Relaxed point defects in ZrGe2 (Cmcm)

Each is one defect in a periodic cell, named by the atoms that it adds and removes. Nearby atoms may have rearranged, and its site needn't be the most stable one. Unless it was free, the lattice is the bulk crystal's, which may come from another functional.

P in place of one Zr atom (Ge36PZr17), relaxed in r2SCAN:
54
Lattice="-5.7218 -7.6175 0 0 -15.2349 0 0 0 11.3104" pbc="T T T"
Ge -3.714 -19.003 0.943
Ge -1.895 -16.09 0.943
Zr -3.835 -13.646 0.943
P 0 -12.787 0.943
Ge -2.007 -11.385 0.943
Ge -3.827 -8.472 0.943
Ge 0 -8.528 0.943
Zr -1.887 -6.028 0.943
Ge 0 -3.831 0.943
Zr -3.817 -16.868 2.834
Ge -1.824 -14.386 2.783
Ge -3.831 -11.458 2.847
Zr -1.905 -9.25 2.834
Ge -3.897 -6.768 2.783
Ge 0 -6.777 2.829
Ge -1.891 -3.841 2.847
Zr 0 -1.639 2.843
Ge 0 -11.377 2.929
Ge -3.793 -19.083 4.73
Ge -1.92 -16.097 4.707
Zr -3.811 -13.651 4.706
Zr 0 -13.646 4.734
Ge -1.929 -11.465 4.73
Ge -3.801 -8.48 4.707
Ge 0 -8.507 4.73
Zr -1.911 -6.033 4.706
Ge 0 -3.827 4.717
Zr -3.808 -16.888 6.598
Ge -1.921 -14.382 6.598
Ge 0 -11.453 6.598
Ge -3.837 -11.445 6.598
Zr -1.914 -9.27 6.598
Ge -3.8 -6.764 6.598
Ge 0 -6.725 6.598
Ge -1.885 -3.828 6.598
Zr 0 -1.624 6.598
Ge -3.793 -19.083 8.466
Ge -1.92 -16.097 8.489
Zr -3.811 -13.651 8.489
Zr 0 -13.646 8.461
Ge -1.929 -11.465 8.466
Ge -3.801 -8.48 8.489
Ge 0 -8.507 8.465
Zr -1.911 -6.033 8.489
Ge 0 -3.827 8.478
Ge -3.831 -11.458 10.348
Ge 0 -11.377 10.266
Ge -1.891 -3.841 10.348
Zr -3.817 -16.868 10.362
Ge -1.824 -14.386 10.413
Zr -1.905 -9.25 10.362
Ge -3.897 -6.768 10.413
Ge 0 -6.777 10.366
Zr 0 -1.639 10.352

P in place of one Ge atom (Ge35PZr18), relaxed in r2SCAN:
54
Lattice="-5.7218 -7.6175 0 0 -15.2349 0 0 0 11.3104" pbc="T T T"
Zr -5.717 -21.226 0.944
Ge -3.807 -19.036 0.944
Ge -5.718 -16.114 0.944
Ge -1.909 -16.09 0.944
Zr -3.832 -13.575 0.944
P -5.715 -11.424 0.944
Ge -1.906 -11.422 0.944
Ge -3.805 -8.47 0.945
Zr -1.877 -5.952 0.944
Ge -5.718 -19.036 2.834
Zr -3.815 -16.844 2.832
Ge -5.716 -14.382 2.837
Ge -1.906 -14.354 2.823
Ge -3.811 -11.422 2.827
Zr -5.718 -9.274 2.795
Zr -1.899 -9.229 2.831
Ge -3.804 -6.733 2.822
Ge -1.903 -3.802 2.827
Zr -5.717 -21.232 4.72
Ge -3.81 -19.044 4.714
Ge -5.718 -16.118 4.719
Ge -1.894 -16.11 4.705
Zr -3.809 -13.617 4.715
Ge -5.717 -11.435 4.711
Ge -1.9 -11.426 4.714
Ge -3.821 -8.491 4.704
Zr -1.903 -6 4.714
Ge -5.719 -19.035 6.6
Zr -3.803 -16.846 6.6
Ge -5.716 -14.359 6.599
Ge -1.901 -14.36 6.599
Ge -3.808 -11.419 6.599
Zr -5.718 -9.233 6.6
Zr -1.911 -9.225 6.6
Ge -3.811 -6.742 6.599
Ge -1.906 -3.804 6.6
Zr -5.717 -21.231 8.478
Ge -3.809 -19.045 8.486
Ge -5.718 -16.118 8.48
Ge -1.893 -16.11 8.494
Zr -3.809 -13.617 8.483
Ge -5.716 -11.435 8.487
Ge -1.901 -11.427 8.485
Ge -3.821 -8.491 8.495
Zr -1.903 -6.001 8.484
Ge -5.719 -19.035 10.365
Zr -3.815 -16.844 10.367
Ge -5.716 -14.382 10.362
Ge -1.906 -14.355 10.375
Ge -3.811 -11.422 10.372
Zr -5.718 -9.276 10.405
Zr -1.9 -9.228 10.368
Ge -3.804 -6.732 10.376
Ge -1.902 -3.802 10.371
